Relaxed structures from a DFT study of an O vacancy near the interface of amorphous Al2O3 on amorphous InGa3Zn2O8

They can include metastable forms and reference structures, such as a clean host or a free molecule. Learned potentials proposed many of the starting structures, and made any amorphous part.

A reaction's end (Al52Ga30HIn10O157Zn20, charge +1), relaxed in r2SCAN:
270
Lattice="11 0 0 0 11 0 0 0 25.3497" pbc="T T T"
O 7.737 9.501 0.087
Ga 8.354 3.929 0.237
O 0.298 9.989 0.167
Zn 7.054 0.313 0.428
In 2.468 3.902 0.483
Ga 9.512 9.407 0.59
Zn 3.597 0.686 0.672
Ga 5.535 5.219 0.963
O 3.679 5.54 1.075
O 5.981 7.223 1.068
Ga 3.143 7.331 1.083
O 5.71 3.157 1.183
O 8.908 5.526 1.203
O 1.311 7.768 1.224
In 10.936 6.143 1.3
O 8.943 2.883 1.637
O 2.97 2.271 1.699
O 3.253 10.074 1.663
O 0.276 0.911 1.764
Zn 10.871 2.81 1.832
Zn 1.372 9.903 1.895
O 6.213 0.347 2.142
O 9.026 10.28 2.174
O 0.838 4.41 2.326
Ga 6.001 2.096 2.612
O 3.891 7.803 2.728
O 5.957 5.355 2.806
Zn 8.793 6.515 2.96
Ga 5.625 7.173 3.042
Ga 10.248 0.228 3.237
Zn 8.51 3.76 3.251
Ga 3.817 9.814 3.399
In 7.279 10.109 3.432
Ga 2.813 1.962 3.484
O 7.35 7.905 3.523
O 0.349 9.682 3.577
O 4.644 2.445 3.903
O 7.286 2.366 3.904
O 1.1 6.677 3.881
Ga 10.645 7.852 3.87
O 2.754 0.258 4.049
Zn 4.816 4.488 4.009
Ga 1.329 4.792 4.093
O 10.06 1.794 4.258
O 5.43 9.781 4.291
O 8.643 5.207 4.398
Zn 2.904 7.094 4.413
H 7.292 7.753 4.486
O 1.765 2.921 4.597
O 3.166 5.152 4.75
O 8.723 10.661 4.859
O 5.212 7.207 5.01
O 3.03 8.896 5.039
Zn 1.56 10.184 5.101
Ga 8.362 1.521 5.2
Ga 5.496 2.348 5.607
O 5.939 4.152 5.681
O 10.198 7.985 5.678
Zn 10.777 2.871 5.815
O 0.56 4.684 5.83
Ga 4.733 8.852 5.912
O 6.724 1.084 6.109
In 7.833 4.901 6.338
Zn 4.858 5.892 6.344
O 8.83 2.821 6.5
In 2.477 3.854 6.566
Zn 10.809 6.296 6.638
O 4.034 2.368 6.744
In 9.202 9.532 6.664
O 0.598 10.279 6.717
O 4.647 10.439 6.948
O 7.142 9.089 7.091
O 0.99 2.45 7.444
Ga 6.429 10.763 7.443
O 9.251 5.724 7.529
O 1.393 7.018 7.543
O 6.354 6.026 7.58
Zn 1.566 0.597 7.722
O 3.734 5.081 7.718
O 4.304 8.029 7.708
Ga 0.9 8.719 7.794
O 8.78 0.179 8.054
Ga 4.476 1.893 8.459
In 8.076 2.195 8.474
O 10.164 8.894 8.524
Ga 3.926 9.767 8.595
O 6.163 1.169 8.698
Zn 2.993 6.717 8.687
In 6.256 7.791 8.743
O 3.188 0.69 8.875
O 7.16 4.008 8.948
Ga 5.459 4.817 8.872
O 2.118 9.459 8.912
Ga 0.392 2.724 9.215
Zn 8.845 5.135 9.302
O 9.667 3.206 9.527
O 5.589 9.707 9.533
O 0.268 0.839 9.668
O 4.54 3.28 9.656
Ga 9.616 10.875 9.743
O 1.66 3.946 9.786
O 4.906 6.293 9.902
O 7.856 7.229 9.948
Ga 9.566 7.884 9.948
Zn 1.937 0.014 10.333
O 10.215 6.239 10.345
O 8.248 0.981 10.532
Zn 6.328 0.243 10.565
O 2.329 6.924 10.704
Ga 3.118 3.329 10.807
O 9.79 9.462 11.009
In 0.882 5.413 11.174
O 3.033 9.831 11.341
O 2.447 1.755 11.504
In 9.147 2.58 11.65
Zn 7.758 6.314 11.743
Ga 4.32 6.427 11.68
O 5.324 1.058 12.02
O 0.009 3.535 11.967
O 3.494 4.686 12.018
Ga 2.219 8.351 11.957
O 8.22 4.476 12.118
O 6 6.961 12.341
Zn 3.68 0.215 12.525
O 10.291 1.104 12.831
Ga 1.073 1.586 12.793
Ga 9.824 9.098 12.859
O 3.481 7.498 13.03
O 8.458 7.841 12.959
O 0.625 8.342 12.995
O 0.663 5.652 13.286
Ga 6.172 1.903 13.379
O 1.964 0.097 13.495
Ga 6.686 8.264 13.499
O 8.02 2.144 13.601
O 5.979 3.715 13.639
Al 0.064 4.07 13.683
O 6.549 10.064 13.747
Al 7.823 4.112 13.811
Zn 4.106 4.199 13.752
O 1.285 2.864 14.073
Al 0.719 7.07 14.277
O 9.706 10.039 14.434
Ga 9.447 0.962 14.582
O 9.548 4.059 14.585
O 7.497 5.628 14.774
Al 3.744 7.529 14.848
O 4.207 5.732 15.032
O 5.507 1.393 15.086
O 5.773 7.641 15.079
O 3.37 9.341 15.092
Al 2.008 10.508 15.13
O 2.091 6.822 15.299
O 10.34 7.305 15.313
Al 6.476 10.876 15.282
O 3.297 3.459 15.493
Al 5.885 5.815 15.616
Al 8.78 6.519 15.709
Al 1.465 2.537 15.842
O 8.065 0.405 15.894
O 10.546 1.927 15.898
Al 2.564 5.154 15.89
Al 9.965 9.017 15.944
O 2.308 0.982 16.042
O 0.693 9.688 16.038
Al 4.805 2.728 16.144
O 0.865 4.305 16.123
O 8.285 8.238 16.088
Al 9.866 3.606 16.391
O 5.849 4.148 16.465
O 5.76 9.849 16.499
Al 6.607 8.25 16.715
Al 4.091 9.415 16.721
O 8.149 2.905 16.949
O 9.026 5.217 16.927
O 4.1 7.701 17.006
O 6.712 6.407 17.175
Al 7.361 4.449 17.36
Al 8.041 1.244 17.46
O 4.376 1.982 17.646
O 2.702 5.345 17.634
O 2.953 10.235 17.669
O 1.609 2.557 17.809
Al 1.193 9.655 17.768
Al 2.75 1.063 17.912
O 10.251 9.141 18.101
O 10.367 3.493 18.229
Al 1.242 4.378 18.229
Al 2.946 7.023 18.153
O 1.475 7.993 18.238
O 6.606 0.67 18.326
O 6.906 8.591 18.444
O 9.422 0.835 18.492
O 0.957 0.223 18.608
Al 10.99 1.831 18.558
O 0.186 5.769 18.583
Al 7.316 6.888 18.916
Al 10.822 7.471 18.944
Al 9.535 5.096 18.957
O 7.563 4.825 19.088
O 9.059 6.906 19.089
Al 5.203 1.62 19.199
Al 6.452 10.123 19.349
Al 9.517 10.261 19.343
O 3.473 0.988 19.664
O 4.822 9.395 19.706
O 3.538 6.864 19.794
O 1.943 4.286 20.037
O 5.991 2.992 20.134
O 6.057 6.526 20.13
O 8.013 10.071 20.233
O 0.524 1.911 20.279
Al 1.046 0.166 20.486
Al 6.22 4.773 20.525
O 5.794 0.533 20.624
O 2.191 9.767 20.622
O 9.833 4.755 20.698
O 0.25 7.534 20.671
Al 4.97 7.882 20.691
Al 3.85 10.538 20.659
Al 2.989 5.532 20.792
O 10.496 10.341 20.781
Al 1.361 3.088 21.216
Al 6.608 1.901 21.473
O 4.436 4.718 21.456
Al 0.104 5.869 21.531
Al 1.792 8.159 21.535
O 6.261 8.64 21.765
O 1.854 6.265 21.923
Al 7.665 9.601 21.905
O 8.294 2.389 21.974
O 3.648 8.155 21.958
O 7.24 4.929 22.056
O 2.746 2.482 22.214
Al 8.927 4.232 22.154
O 1.068 0.401 22.3
O 0.475 3.998 22.41
O 3.97 10.951 22.474
Al 10.688 10.196 22.588
Al 4.157 3.448 22.665
O 9.155 9.096 22.739
O 5.659 2.526 22.839
O 9.897 6.083 22.816
O 7.162 0.116 22.878
Al 2.547 0.875 23.024
O 0.843 8.811 23.042
Al 8.485 1.399 23.461
Al 6.633 5.789 23.486
Al 9.295 7.508 23.549
Al 5.426 10.745 23.472
Al 4.2 7.922 23.578
O 5.101 6.475 23.788
O 9.982 0.515 23.892
O 9.299 3.822 23.952
O 7.644 7.133 24.043
Al 0.068 4.037 24.087
O 5.339 9.152 24.269
O 4.043 3.497 24.433
O 2.163 0.683 24.695
Al 5.725 2.653 24.734
O 2.85 8.02 24.708
O 7.539 1.999 24.838
Al 1.046 8.42 24.788
O 5.21 0.846 24.875
O 6.676 4.59 24.853
O 0.946 5.241 25.023
O 0.514 2.675 25.145
O 10.197 7.824 25.07
Al 6.604 8.17 25.067
Al 0.441 0.851 25.204

A reaction's end (Al52Ga30HIn10O157Zn20, charge +1), relaxed in r2SCAN:
270
Lattice="11 0 0 0 11 0 0 0 25.3497" pbc="T T T"
O 7.733 9.499 0.105
O 0.346 9.965 0.187
Ga 8.371 3.967 0.251
Zn 7.067 0.317 0.48
In 2.496 3.882 0.451
Ga 9.528 9.425 0.573
Zn 3.607 0.661 0.681
O 5.567 7.226 0.753
Ga 5.509 5.255 0.97
Ga 3.412 7.343 1.014
O 5.756 3.188 1.209
O 3.656 5.468 1.16
O 8.986 5.56 1.204
O 1.424 7.738 1.199
In 0.015 6.155 1.315
O 8.975 2.889 1.617
O 0.321 0.942 1.75
O 2.982 2.256 1.681
Zn 10.909 2.824 1.716
O 3.281 10.051 1.68
Zn 1.41 9.736 1.895
O 9.072 10.337 2.139
O 6.26 0.347 2.214
O 0.822 4.4 2.318
Ga 6.056 2.11 2.63
H 9.794 7.656 2.669
O 6.021 5.53 2.799
O 3.888 7.783 2.789
Zn 8.144 6.199 2.856
O 7.316 7.937 3.05
Ga 10.283 0.285 3.184
Ga 5.619 7.348 3.339
Zn 8.78 3.559 3.377
Ga 3.833 9.802 3.418
In 7.327 9.967 3.408
Ga 2.849 1.979 3.469
O 0.387 9.741 3.6
O 0.952 6.652 3.796
O 4.659 2.527 3.874
Zn 4.817 4.575 3.943
O 7.29 2.406 3.959
Ga 10.671 7.975 3.975
O 2.862 0.286 4.092
Ga 1.293 4.751 4.08
O 10.003 1.829 4.247
O 5.442 9.618 4.29
O 8.733 5.152 4.374
Zn 2.776 7.094 4.353
O 1.764 2.896 4.59
O 3.118 5.175 4.678
O 8.707 10.635 4.875
O 2.968 8.871 5.044
Zn 1.613 10.291 5.131
Ga 8.308 1.458 5.23
O 5.175 7.17 5.16
Ga 5.501 2.4 5.577
O 5.92 4.213 5.639
O 10.091 7.954 5.683
O 0.534 4.661 5.818
Zn 10.714 2.865 5.878
Ga 4.646 8.807 5.969
O 6.651 1.063 6.094
In 7.814 4.928 6.288
Zn 4.809 5.825 6.424
O 8.777 2.792 6.51
In 2.45 3.827 6.549
Zn 10.772 6.27 6.646
O 4.053 2.401 6.735
In 9.138 9.534 6.695
O 0.545 10.27 6.676
O 4.56 10.412 6.952
O 7.101 9.118 7.169
O 0.966 2.427 7.448
Ga 6.328 10.764 7.434
O 9.224 5.668 7.529
O 1.381 7.02 7.453
O 6.324 5.987 7.649
Zn 1.496 0.544 7.777
O 3.651 5.06 7.754
O 4.235 8.02 7.786
Ga 0.865 8.706 7.75
O 8.836 0.203 8.088
Ga 4.451 1.908 8.456
In 8.062 2.189 8.51
O 10.136 8.806 8.47
Ga 3.867 9.77 8.642
O 6.139 1.172 8.689
Zn 2.907 6.682 8.718
In 6.202 7.798 8.773
O 3.168 0.708 8.881
O 2.032 9.526 8.865
Ga 5.465 4.809 8.955
O 7.148 3.982 9.059
Ga 0.388 2.723 9.222
Zn 8.798 5.111 9.313
O 9.67 3.203 9.55
O 5.537 9.725 9.553
O 0.263 0.85 9.696
O 4.518 3.279 9.671
O 1.63 3.949 9.816
Ga 9.598 10.917 9.796
Ga 9.531 7.888 9.934
O 4.876 6.285 9.96
O 7.806 7.292 9.973
Zn 1.93 0.033 10.362
O 10.1 6.22 10.393
Zn 6.306 0.247 10.566
O 8.22 1.003 10.56
O 2.142 6.922 10.624
Ga 3.095 3.34 10.824
O 9.809 9.466 10.989
In 0.784 5.39 11.204
O 3.032 9.794 11.294
O 2.45 1.742 11.494
In 9.166 2.595 11.684
Zn 7.847 6.317 11.75
Ga 4.434 6.372 11.76
Ga 2.21 8.299 11.892
O 5.318 1.033 12.041
O 3.529 4.676 12.038
O 0.013 3.533 12.059
O 8.207 4.462 12.126
O 6.081 6.92 12.398
Zn 3.682 0.164 12.516
O 10.292 1.055 12.809
Ga 1.068 1.555 12.771
Ga 9.864 9.116 12.849
O 3.502 7.481 12.977
O 8.51 7.846 12.966
O 0.644 8.343 12.987
O 0.68 5.654 13.306
Ga 6.185 1.876 13.39
O 1.969 0.056 13.473
Ga 6.747 8.255 13.53
O 8.032 2.119 13.611
O 5.989 3.688 13.656
Al 0.153 4.07 13.829
Zn 4.108 4.142 13.767
Al 7.83 4.102 13.82
O 6.578 10.052 13.761
O 1.368 2.795 14.043
Al 0.729 7.083 14.277
O 9.72 10.033 14.438
Ga 9.454 0.95 14.578
O 9.542 4.036 14.586
O 7.508 5.621 14.782
Al 3.763 7.523 14.813
O 4.216 5.722 15.007
O 5.526 1.377 15.103
O 5.782 7.633 15.083
O 3.398 9.328 15.081
Al 2.028 10.491 15.116
O 2.115 6.841 15.282
O 10.357 7.302 15.328
Al 6.493 10.861 15.298
O 3.317 3.449 15.51
Al 5.89 5.807 15.614
Al 8.795 6.511 15.711
Al 1.509 2.523 15.816
O 8.083 0.39 15.905
O 10.566 1.92 15.886
O 0.849 4.31 15.897
Al 2.557 5.156 15.854
Al 9.978 9.014 15.947
O 2.333 0.963 16.035
O 0.713 9.677 16.03
O 8.293 8.23 16.083
Al 4.827 2.717 16.154
Al 9.862 3.591 16.376
O 5.859 4.144 16.469
O 5.773 9.831 16.508
Al 6.618 8.235 16.725
Al 4.105 9.39 16.722
O 9.044 5.21 16.928
O 8.161 2.898 16.954
O 4.113 7.678 17.01
O 6.728 6.394 17.175
Al 7.375 4.447 17.357
Al 8.048 1.235 17.466
O 2.658 5.328 17.602
O 4.394 1.973 17.655
O 2.967 10.222 17.662
O 1.629 2.585 17.766
Al 1.211 9.653 17.76
Al 2.771 1.054 17.904
Al 2.943 7.003 18.137
O 10.266 9.146 18.094
O 10.408 3.501 18.201
O 1.483 7.988 18.232
O 6.619 0.65 18.328
Al 1.269 4.365 18.314
O 9.441 0.841 18.486
Al 0.008 1.829 18.524
O 6.922 8.572 18.453
O 0.979 0.236 18.584
O 0.206 5.763 18.593
Al 9.546 5.096 18.95
Al 7.331 6.871 18.919
Al 10.834 7.471 18.94
O 7.591 4.813 19.083
O 9.076 6.903 19.076
Al 5.223 1.597 19.206
Al 9.533 10.267 19.335
Al 6.462 10.101 19.36
O 3.484 0.978 19.664
O 4.818 9.385 19.67
O 3.549 6.83 19.771
O 6.046 2.955 20.131
O 1.961 4.269 20.052
O 6.061 6.489 20.108
O 8.037 10.083 20.225
O 0.544 1.921 20.252
Al 1.052 0.178 20.474
Al 6.237 4.743 20.52
O 5.809 0.505 20.626
Al 4.986 7.863 20.649
O 2.178 9.775 20.6
O 9.845 4.762 20.693
O 0.256 7.54 20.668
Al 3.85 10.511 20.651
Al 3.015 5.519 20.798
O 10.509 10.344 20.776
Al 1.368 3.075 21.231
O 4.449 4.646 21.392
Al 6.646 1.865 21.476
Al 0.106 5.882 21.532
Al 1.8 8.167 21.519
O 6.305 8.617 21.677
O 1.869 6.264 21.911
O 3.651 8.203 21.893
Al 7.684 9.592 21.889
O 8.334 2.367 21.989
O 7.269 4.901 22.047
Al 8.95 4.207 22.15
O 2.75 2.49 22.236
O 1.067 0.417 22.293
O 0.46 3.991 22.399
O 3.976 10.967 22.459
Al 10.704 10.185 22.585
Al 4.192 3.431 22.656
O 9.167 9.086 22.746
O 5.685 2.491 22.842
O 9.912 6.094 22.827
O 7.181 0.116 22.863
Al 2.554 0.871 23.017
O 0.869 8.812 23.042
Al 8.503 1.378 23.481
Al 6.64 5.786 23.453
O 5.062 6.4 23.486
Al 4.235 7.902 23.492
Al 5.436 10.789 23.458
Al 9.295 7.504 23.577
O 9.996 0.479 23.919
O 9.309 3.831 23.966
Al 0.077 4.034 24.079
O 7.628 7.139 24.061
O 5.366 9.161 24.157
O 4.088 3.497 24.428
O 2.195 0.651 24.688
O 2.912 7.996 24.66
Al 5.754 2.655 24.752
Al 1.112 8.396 24.783
O 5.231 0.842 24.901
O 7.553 1.989 24.85
O 6.693 4.627 24.868
O 0.964 5.22 25.018
Al 6.578 8.21 25.044
O 0.554 2.65 25.096
O 10.217 7.824 25.091
Al 0.482 0.817 25.209

A reaction's end (Al52Ga30HIn10O157Zn20, charge +1), relaxed in r2SCAN:
270
Lattice="11 0 0 0 11 0 0 0 25.3497" pbc="T T T"
Ga 8.276 3.701 0.141
O 7.895 9.361 0.269
O 0.283 9.918 0.262
In 2.537 3.899 0.45
H 8.684 6.332 0.566
Zn 7.482 0.272 0.71
Zn 3.61 0.659 0.676
O 5.624 7.221 0.769
Ga 5.56 5.258 0.987
Ga 3.495 7.375 0.986
Ga 9.611 9.093 1.06
O 5.822 3.188 1.19
O 3.706 5.481 1.158
O 8.967 5.696 1.245
O 1.562 7.792 1.204
In 0.169 6.226 1.387
Zn 10.961 2.86 1.633
O 9.034 3.028 1.627
O 0.33 0.988 1.739
O 3.005 2.271 1.675
O 3.284 10.091 1.712
Zn 1.414 9.801 1.907
O 6.206 0.344 2.188
O 8.932 10.645 2.152
O 0.849 4.4 2.304
Ga 6 2.097 2.628
O 6.045 5.55 2.828
O 3.91 7.809 2.781
Zn 8.152 6.296 3.041
O 7.298 8.009 3.093
Ga 10.265 0.43 3.179
Zn 8.764 3.561 3.419
Ga 5.609 7.366 3.37
Ga 3.823 9.852 3.44
Ga 2.823 2.001 3.465
In 7.272 10.045 3.494
O 0.76 6.688 3.639
O 0.332 9.884 3.583
Ga 10.437 8.113 3.68
O 7.267 2.405 3.927
O 4.627 2.578 3.861
Zn 4.759 4.636 3.935
O 2.851 0.327 4.132
Ga 1.256 4.765 4.068
Zn 2.603 7.166 4.195
O 9.961 1.934 4.278
O 5.402 9.668 4.349
O 8.716 5.147 4.427
O 1.771 2.943 4.594
O 3.049 5.287 4.614
O 8.664 10.702 4.934
O 2.913 8.873 5.004
Zn 1.555 10.299 5.109
O 5.202 7.198 5.188
Ga 8.253 1.505 5.255
O 9.978 8.014 5.472
Ga 5.427 2.442 5.579
O 5.858 4.246 5.634
O 0.487 4.716 5.788
Zn 10.621 2.958 5.933
Ga 4.567 8.797 5.975
O 6.575 1.101 6.079
In 7.737 4.947 6.345
Zn 4.73 5.867 6.424
O 8.702 2.829 6.538
Zn 10.679 6.389 6.469
In 2.385 3.858 6.552
O 3.99 2.424 6.74
In 9.115 9.535 6.674
O 0.529 10.286 6.686
O 4.495 10.405 6.962
O 7.074 9.15 7.192
O 0.906 2.47 7.448
O 1.322 7.047 7.361
Ga 6.266 10.78 7.39
O 9.211 5.727 7.488
O 6.261 6.014 7.648
O 3.583 5.086 7.745
Ga 0.851 8.724 7.747
Zn 1.457 0.586 7.757
O 4.178 8.017 7.789
O 8.85 0.224 8.09
O 10.102 8.764 8.414
Ga 4.41 1.912 8.451
In 8.025 2.179 8.536
O 6.096 1.159 8.683
Zn 2.815 6.697 8.686
Ga 3.822 9.768 8.661
In 6.164 7.819 8.78
O 3.114 0.72 8.865
O 1.996 9.505 8.903
O 7.135 4.006 8.982
Ga 5.44 4.826 8.954
Ga 0.366 2.739 9.24
Zn 8.812 5.119 9.265
O 9.644 3.221 9.555
O 5.476 9.715 9.582
O 0.244 0.873 9.708
O 4.5 3.292 9.656
O 1.615 3.961 9.82
Ga 9.579 10.94 9.802
Ga 9.503 7.895 9.904
O 4.871 6.29 9.971
O 7.777 7.317 9.966
Zn 1.903 0.035 10.362
O 10.05 6.226 10.407
Zn 6.274 0.233 10.562
O 8.192 1.014 10.565
O 2.079 6.93 10.583
Ga 3.083 3.353 10.826
O 9.815 9.47 10.96
In 0.747 5.397 11.201
O 3.019 9.802 11.29
O 2.452 1.746 11.486
In 9.165 2.599 11.693
Zn 7.878 6.317 11.733
Ga 4.474 6.358 11.774
Ga 2.211 8.289 11.859
O 5.316 1.033 12.048
O 3.547 4.675 12.04
O 0.014 3.532 12.065
O 8.2 4.456 12.125
O 6.111 6.906 12.413
Zn 3.677 0.166 12.51
O 10.297 1.047 12.794
Ga 1.071 1.554 12.764
Ga 9.882 9.12 12.828
O 3.509 7.475 12.949
O 8.533 7.849 12.952
O 0.655 8.341 12.973
O 0.685 5.655 13.299
Ga 6.196 1.868 13.394
O 1.971 0.057 13.473
Ga 6.775 8.252 13.531
O 8.043 2.111 13.616
O 6 3.68 13.666
Al 0.175 4.07 13.844
Zn 4.117 4.128 13.768
Al 7.839 4.1 13.823
O 6.6 10.049 13.763
O 1.393 2.789 14.032
Al 0.741 7.085 14.267
O 9.739 10.03 14.424
Ga 9.469 0.944 14.571
O 9.553 4.03 14.583
O 7.523 5.618 14.784
Al 3.776 7.518 14.787
O 4.231 5.719 14.997
O 5.545 1.371 15.111
O 5.796 7.631 15.079
O 3.411 9.319 15.072
Al 2.042 10.487 15.113
O 2.131 6.84 15.268
O 10.373 7.299 15.323
Al 6.513 10.857 15.3
O 3.334 3.445 15.514
Al 5.904 5.806 15.613
Al 8.812 6.507 15.712
Al 1.534 2.519 15.808
Al 2.57 5.156 15.848
O 8.106 0.38 15.908
O 10.585 1.914 15.874
O 0.864 4.308 15.863
Al 9.993 9.012 15.932
O 2.354 0.957 16.035
O 0.726 9.675 16.028
O 8.309 8.23 16.075
Al 4.846 2.713 16.159
Al 9.879 3.583 16.37
O 5.875 4.144 16.474
O 5.789 9.827 16.508
Al 6.635 8.233 16.723
Al 4.121 9.379 16.712
O 9.068 5.204 16.925
O 8.18 2.892 16.951
O 4.139 7.669 17.017
O 6.755 6.393 17.171
Al 7.395 4.443 17.354
Al 8.074 1.229 17.466
O 2.673 5.321 17.598
O 4.414 1.967 17.66
O 2.99 10.212 17.658
O 1.653 2.584 17.762
Al 1.23 9.646 17.758
Al 2.792 1.043 17.905
Al 2.967 6.995 18.139
O 10.293 9.141 18.104
O 10.432 3.494 18.191
O 1.506 7.98 18.224
O 6.644 0.648 18.33
Al 1.3 4.355 18.334
O 6.953 8.572 18.448
O 9.465 0.835 18.49
Al 0.033 1.824 18.528
O 1.01 0.234 18.581
O 0.236 5.754 18.597
Al 9.573 5.086 18.94
Al 7.36 6.869 18.912
Al 10.863 7.466 18.942
O 7.62 4.803 19.08
O 9.105 6.895 19.075
Al 5.244 1.59 19.209
Al 9.556 10.259 19.344
Al 6.495 10.101 19.357
O 3.513 0.961 19.67
O 4.864 9.381 19.695
O 3.571 6.82 19.773
O 6.058 2.96 20.132
O 1.991 4.258 20.068
O 6.081 6.477 20.086
O 8.059 10.067 20.237
O 0.575 1.917 20.25
Al 1.09 0.168 20.471
Al 6.267 4.744 20.518
O 5.844 0.51 20.635
O 2.215 9.76 20.602
O 9.885 4.737 20.675
O 0.294 7.535 20.668
Al 5.02 7.847 20.651
Al 3.885 10.5 20.673
Al 3.043 5.515 20.81
O 10.541 10.342 20.775
Al 1.396 3.058 21.25
O 4.478 4.647 21.407
Al 6.664 1.881 21.471
Al 0.139 5.872 21.517
Al 1.836 8.162 21.533
O 6.353 8.546 21.701
O 1.896 6.259 21.921
O 3.696 8.191 21.895
Al 7.711 9.552 21.898
O 8.347 2.357 22
O 7.304 4.904 22.042
Al 8.994 4.228 22.146
O 1.116 0.409 22.276
O 2.783 2.474 22.255
O 0.485 3.991 22.407
O 4.021 10.945 22.485
Al 10.735 10.186 22.586
Al 4.222 3.426 22.66
O 9.204 9.069 22.741
O 9.909 6.083 22.78
O 7.212 0.071 22.887
O 5.719 2.486 22.86
Al 2.585 0.844 23.04
O 0.901 8.822 23.053
Al 8.522 1.298 23.438
Al 6.709 5.793 23.459
O 5.136 6.407 23.5
Al 4.32 7.915 23.487
Al 5.477 10.791 23.516
Al 9.389 7.511 23.586
O 10.043 0.485 23.861
O 9.33 3.858 23.966
Al 0.102 4.024 24.09
O 7.735 7.093 24.158
O 5.469 9.153 24.183
O 4.107 3.493 24.43
O 2.981 8.021 24.632
O 2.172 0.575 24.697
Al 5.708 2.582 24.766
Al 1.154 8.418 24.802
O 5.205 0.849 24.908
O 7.612 1.921 24.871
O 6.74 4.633 24.87
O 0.562 2.611 25.056
O 0.988 5.192 25.055
O 10.359 7.676 25.088
Al 6.665 8.214 25.096
Al 0.448 0.761 25.201
